Relaxed surfaces of Mg2Rh3Sn (Cmmm)

Miller indices refer to the conventional cell with roughly a = 4.4 Å, b = 13.2 Å, c = 3.1 Å. A slab's termination, or an adsorbate's site, needn't be the most stable one. Unless it was free, the lattice is the bulk crystal's, which may come from another functional.

A (010) slab (4 Mg, 6 Rh and 2 Sn atoms), relaxed in r2SCAN with the first 4 atoms held:
12
Lattice="3.1531 0 0 0 4.4103 0 0 0 25.3859" pbc="T T F"
Mg 0 0 11.526
Rh 1.577 2.205 11.609
Rh 1.577 0 13.776
Sn 0 2.205 13.776
Sn 0 0 7.128
Rh 1.577 2.205 7.232
Rh 1.577 0 9.363
Mg 0 2.205 9.416
Rh 1.577 2.205 15.948
Mg 0 0 15.995
Rh 1.577 0 18.037
Mg 0 2.205 18.21

A (010) slab (4 Mg, 6 Rh and 2 Sn atoms), relaxed in r2SCAN:
12
Lattice="3.1531 0 0 0 4.4103 0 0 0 25.4472" pbc="T T F"
Mg 0 0 7.082
Rh 1.577 2.205 7.359
Rh 1.577 0 9.39
Sn 0 2.205 9.453
Rh 1.577 2.205 11.602
Mg 0 0 11.651
Rh 1.577 0 13.845
Mg 0 2.205 13.797
Sn 0 0 15.994
Rh 1.577 2.205 16.057
Rh 1.577 0 18.089
Mg 0 2.205 18.366

A (131) slab (10 Mg, 15 Rh and 5 Sn atoms), relaxed in r2SCAN:
30
Lattice="5.4215 0 0 0.0399 7.6451 0 0 0 23.2546" pbc="T T F"
Mg 5.422 3.782 7.13
Sn 3.662 6.388 7.051
Mg 1.774 1.256 7.172
Rh 4.482 1.232 7.322
Rh 2.741 3.854 7.328
Rh 0.921 6.337 7.314
Rh 0.876 2.548 9.406
Mg 3.582 2.476 9.419
Sn 1.809 5.078 9.424
Rh 4.513 5.066 9.412
Rh 2.727 7.585 9.396
Mg 5.425 7.642 9.451
Mg 1.751 1.187 11.599
Rh 4.462 1.248 11.646
Rh 2.671 3.773 11.627
Sn 5.382 3.773 11.627
Rh 0.88 6.297 11.609
Mg 3.591 6.358 11.656
Rh 0.829 2.479 13.843
Sn 3.533 2.467 13.831
Rh 4.466 4.997 13.848
Mg 1.76 5.069 13.836
Mg 5.378 7.549 13.804
Rh 2.655 7.605 13.859
Rh 4.421 1.208 15.94
Rh 2.6 3.691 15.926
Rh 0.86 6.313 15.932
Mg 5.341 3.763 16.125
Mg 3.567 6.289 16.083
Sn 1.679 1.157 16.204

A (100) slab (10 Mg, 15 Rh and 5 Sn atoms), relaxed in r2SCAN:
30
Lattice="3.1531 0 0 0 13.2128 0 0 0 23.1607" pbc="T T F"
Sn 0 0 7.082
Mg 0 4.358 7.111
Mg 0 8.854 7.111
Rh 1.577 2.117 7.288
Rh 1.577 6.606 7.284
Rh 1.577 11.096 7.288
Rh 1.577 0 9.402
Mg 0 2.236 9.399
Rh 1.577 4.415 9.359
Sn 0 6.606 9.38
Rh 1.577 8.798 9.359
Mg 0 10.977 9.399
Sn 0 0 11.58
Rh 1.577 2.169 11.58
Mg 0 4.359 11.58
Rh 1.577 6.606 11.58
Mg 0 8.854 11.58
Rh 1.577 11.044 11.58
Rh 1.577 0 13.759
Mg 0 2.236 13.762
Rh 1.577 4.415 13.802
Sn 0 6.606 13.78
Rh 1.577 8.798 13.802
Mg 0 10.977 13.762
Rh 1.577 2.117 15.872
Rh 1.577 6.606 15.877
Rh 1.577 11.096 15.872
Mg 0 4.358 16.049
Mg 0 8.854 16.049
Sn 0 0 16.079

A (151) slab (24 Mg, 36 Rh and 12 Sn atoms), relaxed in r2SCAN:
72
Lattice="5.4215 0 0 -1.674 18.4136 0 0 0 25.3832" pbc="T T F"
Sn 0.083 0.143 7.171
Rh 2.754 0.045 7.353
Mg 3.64 2.516 7.799
Mg 0.025 11.62 7.844
Rh 0.937 2.51 7.967
Rh 2.711 11.777 8.039
Mg 1.861 4.979 8.331
Mg 3.772 14.172 8.295
Rh 1.05 14.081 8.53
Rh 4.594 4.965 8.555
Sn 0.058 7.492 8.859
Sn 1.912 16.58 8.895
Rh -0.815 16.644 8.971
Rh 2.739 7.377 9.121
Rh 4.499 0.65 9.64
Rh 0.961 9.845 9.583
Mg 3.641 9.864 9.615
Mg 1.794 0.705 9.71
Mg -0.021 3.112 10.274
Rh 2.698 3.193 10.262
Mg 1.835 12.312 10.311
Rh -0.873 12.378 10.253
Sn 0.073 14.854 10.832
Rh 2.803 14.852 10.819
Rh 0.915 5.637 10.864
Sn 3.635 5.645 10.872
Rh 4.553 8.085 11.436
Rh 1.015 17.278 11.433
Mg 1.815 8.139 11.498
Mg 3.708 17.345 11.478
Mg 0.039 10.534 12.02
Mg 3.581 1.339 12.066
Rh 0.876 1.384 12.13
Rh 2.764 10.587 12.113
Sn 1.793 3.847 12.696
Rh 4.506 3.842 12.703
Rh 0.955 13.059 12.68
Sn 3.668 13.054 12.687
Rh 2.697 6.314 13.271
Rh -0.836 15.517 13.254
Mg 1.88 15.562 13.317
Mg 0.001 6.367 13.363
Rh 0.909 8.816 13.948
Mg 3.646 8.763 13.885
Mg 0.079 17.969 13.905
Rh 2.773 18.037 13.95
Rh -0.875 11.264 14.519
Sn 1.826 11.256 14.511
Sn -0.033 2.047 14.551
Rh 2.658 2.049 14.564
Rh 0.913 4.524 15.13
Mg 3.626 4.589 15.072
Rh 2.763 13.709 15.121
Mg 0.061 13.789 15.109
Mg 3.667 16.196 15.673
Rh 0.962 16.251 15.743
Mg 1.82 7.037 15.769
Rh 4.501 7.056 15.801
Rh 2.722 9.524 16.262
Rh 0.855 0.257 16.413
Sn 3.549 0.321 16.488
Sn -0.018 9.409 16.524
Rh 0.867 11.936 16.828
Rh 4.412 2.821 16.853
Mg 1.69 2.729 17.089
Mg 3.6 11.923 17.053
Rh 2.751 5.124 17.344
Rh -0.897 14.391 17.416
Mg 0.015 5.281 17.539
Mg 1.822 14.386 17.585
Rh 2.707 16.856 18.03
Sn -0.043 16.758 18.212

A (111) slab (10 Mg, 15 Rh and 5 Sn atoms), relaxed in r2SCAN:
30
Lattice="5.4215 0 0 -1.7939 6.7297 0 0 0 26.104" pbc="T T F"
Mg 1.757 1.911 7.25
Rh 4.493 1.809 7.418
Sn 1.793 6.157 7.86
Rh -0.916 6.264 8.135
Mg 3.569 3.82 8.833
Rh 0.85 3.868 8.831
Rh 2.702 1.4 9.71
Mg -0.023 1.458 9.775
Rh 2.663 5.748 10.534
Sn -0.018 5.754 10.533
Mg 1.751 3.303 11.341
Rh 4.458 3.385 11.389
Rh 0.849 0.905 12.22
Mg 3.551 0.982 12.227
Rh 0.837 5.263 13.052
Sn 3.548 5.263 13.052
Mg -0.083 2.814 13.877
Rh 2.619 2.892 13.884
Rh 4.432 0.412 14.715
Mg 1.717 0.494 14.763
Rh -0.989 4.779 15.57
Sn 1.692 4.773 15.571
Mg 3.491 2.339 16.329
Rh 0.766 2.397 16.394
Rh 0.824 6.658 17.273
Mg 3.527 6.706 17.271
Rh 2.59 4.262 17.969
Sn -0.119 4.37 18.244
Rh 4.397 1.988 18.686
Mg 1.711 1.886 18.854

A (101) slab (16 Mg, 24 Rh and 8 Sn atoms), relaxed in r2SCAN with the first 18 atoms held:
48
Lattice="5.4215 0 0 0 13.2128 0 0 0 24.6" pbc="T T F"
Rh 2.751 2.167 11.017
Mg 0.04 2.25 11.017
Sn 0.04 6.606 11.017
Rh 2.751 6.606 11.017
Mg 0.04 10.962 11.017
Rh 2.751 11.046 11.017
Rh 0.957 0 12.3
Sn 3.668 0 12.3
Rh 0.957 4.439 12.3
Mg 3.668 4.356 12.3
Rh 0.957 8.773 12.3
Mg 3.668 8.857 12.3
Rh 4.585 2.167 13.582
Mg 1.874 2.25 13.582
Sn 1.874 6.606 13.582
Rh 4.585 6.606 13.582
Mg 1.874 10.962 13.582
Rh 4.585 11.046 13.582
Mg 0.033 8.777 7.244
Rh 2.74 8.805 7.474
Sn 3.608 6.505 8.316
Mg 3.745 11.063 8.447
Mg 3.655 2.213 8.489
Rh 0.905 2.226 8.638
Rh 0.904 6.634 8.551
Rh 1.01 10.898 8.562
Sn 1.793 13.191 9.56
Mg 1.865 4.388 9.727
Rh 4.57 4.445 9.709
Rh 4.532 0.018 9.778
Mg 1.835 8.815 9.842
Rh 4.516 8.767 9.76
Sn 0.115 0.019 14.83
Mg 0.097 4.364 14.8
Rh 2.82 4.438 14.848
Rh 2.817 0 14.858
Mg 0.082 8.843 14.906
Rh 2.779 8.772 14.879
Rh 1.012 6.567 16.044
Rh 1.025 11.109 16.062
Rh 0.979 2.185 16.171
Mg 3.677 2.235 16.153
Mg 3.692 10.932 16.181
Sn 3.721 6.714 16.279
Rh 4.621 4.46 17.177
Rh 4.596 13.21 17.233
Mg 1.889 4.407 17.366
Sn 1.92 0.029 17.482

A (131) slab (8 Mg, 12 Rh and 4 Sn atoms), relaxed in RPBE:
24
Lattice="5.5208 0 0 0.0363 7.7842 0 0 0 21.161" pbc="T T F"
Sn 3.743 6.505 7.043
Mg 5.521 3.846 7.116
Mg 1.807 1.291 7.157
Rh 4.567 1.252 7.331
Rh 2.79 3.944 7.341
Rh 0.948 6.446 7.318
Rh 0.894 2.602 9.429
Rh 4.608 5.161 9.437
Rh 2.775 7.723 9.405
Mg 3.647 2.524 9.473
Sn 1.847 5.177 9.489
Mg 5.525 7.782 9.512
Mg 1.787 1.218 11.649
Rh 2.705 3.839 11.724
Sn 5.465 3.823 11.672
Rh 0.898 6.398 11.732
Mg 3.665 6.476 11.688
Rh 4.538 1.277 11.756
Rh 0.843 2.554 13.843
Rh 4.523 5.056 13.82
Rh 2.746 7.748 13.83
Mg 1.791 5.154 14.045
Mg 5.506 7.709 14.004
Sn 3.57 2.495 14.118

A (131) slab with O added as an adsorbate (16 Mg, 1 O, 24 Rh and 8 Sn atoms), relaxed in RPBE with the first 24 atoms held:
49
Lattice="-5.4845 7.7842 0 -5.5571 -7.7842 0 0 0 21.161" pbc="T T F"
Sn -7.335 -1.279 5.793
Sn -1.815 -1.279 5.793
Mg -5.557 -3.938 5.866
Mg -9.235 1.291 5.907
Mg -3.714 1.291 5.907
Mg -5.52 3.846 5.866
Rh -8.288 -3.84 6.091
Rh -2.767 -3.84 6.091
Rh -4.609 -1.338 6.068
Rh -6.475 1.252 6.081
Rh -0.954 1.252 6.081
Rh -4.572 6.446 6.068
Rh -4.663 -5.182 8.179
Rh -6.47 -2.623 8.187
Sn -3.71 -2.607 8.239
Rh -8.303 -0.061 8.155
Rh -2.782 -0.061 8.155
Mg -7.394 2.524 8.223
Mg -1.874 2.524 8.223
Rh -4.627 2.602 8.179
Rh -6.434 5.161 8.187
Sn -3.673 5.177 8.239
Mg -5.553 -0.002 8.262
Mg -0.032 -0.002 8.262
Sn -5.607 -3.951 10.424
Mg -7.403 -1.303 10.447
Mg -1.888 -1.311 10.436
Mg -9.242 1.231 10.387
Mg -3.735 1.223 10.395
Sn -5.573 3.822 10.417
Rh -2.854 -3.922 10.498
Rh -4.655 -1.379 10.463
Rh -6.484 1.268 10.527
Rh -0.978 1.281 10.501
Rh -2.79 3.855 10.482
Rh -4.611 6.404 10.474
Rh -4.689 -5.223 12.575
Rh -6.515 -2.698 12.604
Rh -8.329 0.011 12.56
Rh -2.707 0.045 12.556
Rh -4.635 2.571 12.58
Rh -6.475 5.092 12.563
Mg -3.696 5.177 12.778
Mg -5.493 7.728 12.756
Mg -3.686 -2.591 12.928
Mg -5.531 -0.017 12.893
Sn -7.427 2.528 12.863
Sn -1.917 2.56 12.859
O -5.199 -1.719 13.828

A (131) slab with O added as an adsorbate (16 Mg, 1 O, 24 Rh and 8 Sn atoms), relaxed in RPBE with the first 24 atoms held:
49
Lattice="-5.4845 7.7842 0 -5.5571 -7.7842 0 0 0 21.161" pbc="T T F"
Sn -7.335 -1.279 5.793
Sn -1.815 -1.279 5.793
Mg -5.557 -3.938 5.866
Mg -9.235 1.291 5.907
Mg -3.714 1.291 5.907
Mg -5.52 3.846 5.866
Rh -8.288 -3.84 6.091
Rh -2.767 -3.84 6.091
Rh -4.609 -1.338 6.068
Rh -6.475 1.252 6.081
Rh -0.954 1.252 6.081
Rh -4.572 6.446 6.068
Rh -4.663 -5.182 8.179
Rh -6.47 -2.623 8.187
Sn -3.71 -2.607 8.239
Rh -8.303 -0.061 8.155
Rh -2.782 -0.061 8.155
Mg -7.394 2.524 8.223
Mg -1.874 2.524 8.223
Rh -4.627 2.602 8.179
Rh -6.434 5.161 8.187
Sn -3.673 5.177 8.239
Mg -5.553 -0.002 8.262
Mg -0.032 -0.002 8.262
Sn -5.608 -3.958 10.427
Mg -7.404 -1.306 10.409
Mg -1.882 -1.296 10.419
Mg -9.247 1.217 10.389
Mg -3.737 1.217 10.389
Sn -5.579 3.823 10.422
Rh -2.837 -3.92 10.512
Rh -4.641 -1.391 10.508
Rh -6.493 1.283 10.499
Rh -1.012 1.286 10.515
Rh -2.813 3.836 10.459
Rh -4.62 6.38 10.488
Rh -4.681 -5.237 12.57
Rh -6.574 -2.676 12.552
Rh -8.283 -0.068 12.556
Rh -4.629 2.569 12.57
Rh -6.502 5.149 12.648
Mg -10.974 -0.01 12.74
Mg -5.543 -0.048 12.74
Rh -2.715 -0.047 12.674
Mg -3.722 5.162 12.806
Mg -3.89 -2.711 12.932
Sn -7.45 2.467 12.86
Sn -1.897 2.535 12.885
O -2.413 -1.692 13.779

A (131) slab with CO added as an adsorbate (1 C, 16 Mg, 1 O, 24 Rh and 8 Sn atoms), relaxed in RPBE with the first 24 atoms held:
50
Lattice="-5.4845 7.7842 0 -5.5571 -7.7842 0 0 0 21.161" pbc="T T F"
Sn -7.335 -1.279 5.793
Sn -1.815 -1.279 5.793
Mg -5.557 -3.938 5.866
Mg -9.235 1.291 5.907
Mg -3.714 1.291 5.907
Mg -5.52 3.846 5.866
Rh -8.288 -3.84 6.091
Rh -2.767 -3.84 6.091
Rh -4.609 -1.338 6.068
Rh -6.475 1.252 6.081
Rh -0.954 1.252 6.081
Rh -4.572 6.446 6.068
Rh -4.663 -5.182 8.179
Rh -6.47 -2.623 8.187
Sn -3.71 -2.607 8.239
Rh -8.303 -0.061 8.155
Rh -2.782 -0.061 8.155
Mg -7.394 2.524 8.223
Mg -1.874 2.524 8.223
Rh -4.627 2.602 8.179
Rh -6.434 5.161 8.187
Sn -3.673 5.177 8.239
Mg -5.553 -0.002 8.262
Mg -0.032 -0.002 8.262
Sn -5.606 -3.962 10.422
Mg -7.41 -1.312 10.424
Mg -1.894 -1.301 10.447
Mg -9.254 1.217 10.39
Mg -3.737 1.218 10.396
Sn -5.575 3.824 10.432
Rh -2.81 -3.926 10.5
Rh -4.652 -1.392 10.488
Rh -6.501 1.275 10.491
Rh -0.989 1.277 10.495
Rh -2.821 3.837 10.476
Rh -4.629 6.382 10.484
Rh -4.715 -5.247 12.573
Rh -6.572 -2.719 12.559
Rh -8.331 -0.057 12.556
Rh -2.83 -0.021 12.578
Rh -4.689 2.537 12.584
Mg -0.053 -0.069 12.734
Mg -3.788 -2.644 12.819
Mg -5.582 -0.082 12.755
Rh -6.539 5.072 12.776
Mg -3.742 5.143 12.794
Sn -7.488 2.458 12.866
Sn -1.945 2.5 12.869
C -6.4 5.43 14.592
O -6.337 5.603 15.747

A (131) slab with CO added as an adsorbate (1 C, 16 Mg, 1 O, 24 Rh and 8 Sn atoms), relaxed in RPBE with the first 24 atoms held:
50
Lattice="-5.4845 7.7842 0 -5.5571 -7.7842 0 0 0 21.161" pbc="T T F"
Sn -7.335 -1.279 5.793
Sn -1.815 -1.279 5.793
Mg -5.557 -3.938 5.866
Mg -9.235 1.291 5.907
Mg -3.714 1.291 5.907
Mg -5.52 3.846 5.866
Rh -8.288 -3.84 6.091
Rh -2.767 -3.84 6.091
Rh -4.609 -1.338 6.068
Rh -6.475 1.252 6.081
Rh -0.954 1.252 6.081
Rh -4.572 6.446 6.068
Rh -4.663 -5.182 8.179
Rh -6.47 -2.623 8.187
Sn -3.71 -2.607 8.239
Rh -8.303 -0.061 8.155
Rh -2.782 -0.061 8.155
Mg -7.394 2.524 8.223
Mg -1.874 2.524 8.223
Rh -4.627 2.602 8.179
Rh -6.434 5.161 8.187
Sn -3.673 5.177 8.239
Mg -5.553 -0.002 8.262
Mg -0.032 -0.002 8.262
Sn -5.613 -3.961 10.422
Mg -7.41 -1.306 10.416
Mg -1.895 -1.296 10.436
Mg -9.24 1.222 10.396
Mg -3.725 1.217 10.408
Sn -5.577 3.83 10.435
Rh -2.828 -3.939 10.471
Rh -4.658 -1.382 10.481
Rh -6.491 1.283 10.507
Rh -0.981 1.278 10.513
Rh -2.819 3.836 10.474
Rh -4.623 6.392 10.479
Rh -4.69 -5.225 12.573
Rh -6.579 -2.688 12.552
Rh -8.265 -0.046 12.566
Rh -4.658 2.562 12.598
Rh -2.696 -0.131 12.723
Mg -10.984 -0.017 12.742
Rh -6.593 5.21 12.676
Mg -3.837 -2.668 12.787
Mg -5.525 -0.061 12.766
Mg -3.751 5.159 12.812
Sn -7.451 2.513 12.891
Sn -1.924 2.508 12.884
C -1.838 -1.395 14.112
O -1.888 -1.301 15.303
